Relaxed point defects in GaGeTe (R-3m)

Each is one defect in a periodic cell, named by the atoms that it adds and removes. Nearby atoms may have rearranged, and its site needn't be the most stable one. Unless it was free, the lattice is the bulk crystal's, which may come from another functional.

One Te vacancy (Ga20Ge20Te19), relaxed in r2SCAN+rVV10:
59
Lattice="10.1239 -3.507 0 -4.0496 2.338 -11.6929 16.1983 9.3521 -11.6929" pbc="T T T"
Ga 16.212 9.36 -20.553
Ga 12.414 9.925 -20.541
Te 10.318 8.399 -19.387
Te 18.262 8.156 -19.292
Te 14.172 8.251 -19.304
Te 10.135 5.84 -15.771
Te 14.172 5.829 -15.767
Te 18.23 5.807 -15.826
Te 22.289 5.86 -15.771
Te 16.215 9.344 -15.795
Te 12.139 2.327 -15.748
Te 6.07 5.856 -15.743
Ga 18.27 8.152 -14.596
Ga 10.111 1.148 -14.489
Ga 4.048 4.677 -14.497
Ga 8.104 4.679 -14.504
Ga 12.145 4.666 -14.492
Ga 16.211 4.701 -14.488
Ga 20.255 4.678 -14.528
Ga 14.192 8.172 -14.531
Ge 18.244 8.177 -12.186
Ge 2.023 1.178 -12.065
Ge 6.131 1.171 -12.109
Ge 4.052 4.689 -12.069
Ge 8.099 4.676 -12.075
Ge 12.141 4.663 -12.062
Ge 20.258 4.677 -12.099
Ge 14.201 8.132 -12.106
Ge 10.092 1.144 -12.049
Ge 16.212 4.712 -12.05
Ge 4.099 -0.027 -11.402
Ge 2.025 3.522 -11.275
Ge 6.069 3.503 -11.287
Ge 10.108 3.486 -11.264
Ge 14.187 3.526 -11.271
Ge 18.232 3.514 -11.285
Ge 12.149 7.009 -11.291
Ge 20.244 7.011 -11.298
Ge 16.254 7.055 -11.254
Ge 8.086 -0.066 -11.246
Ga 3.792 0.139 -9.018
Ga 6.079 3.474 -8.862
Ga 18.228 3.543 -8.858
Ga 12.182 6.965 -8.865
Ga 7.705 -0.517 -8.842
Ga 12.072 0.052 -8.849
Ga 10.031 3.396 -8.834
Ga 14.244 3.617 -8.842
Te 7.97 2.062 -7.681
Te -0.077 2.334 -7.615
Te 4.014 2.319 -7.604
Te 16.219 2.326 -7.604
Te 12.172 2.402 -7.594
Te 10.11 5.803 -7.617
Te 4.102 0.002 -4.113
Te 8.109 0 -4.072
Te 12.164 0.004 -4.084
Ga 6.097 -1.166 -2.807
Ga 10.145 -1.178 -2.84
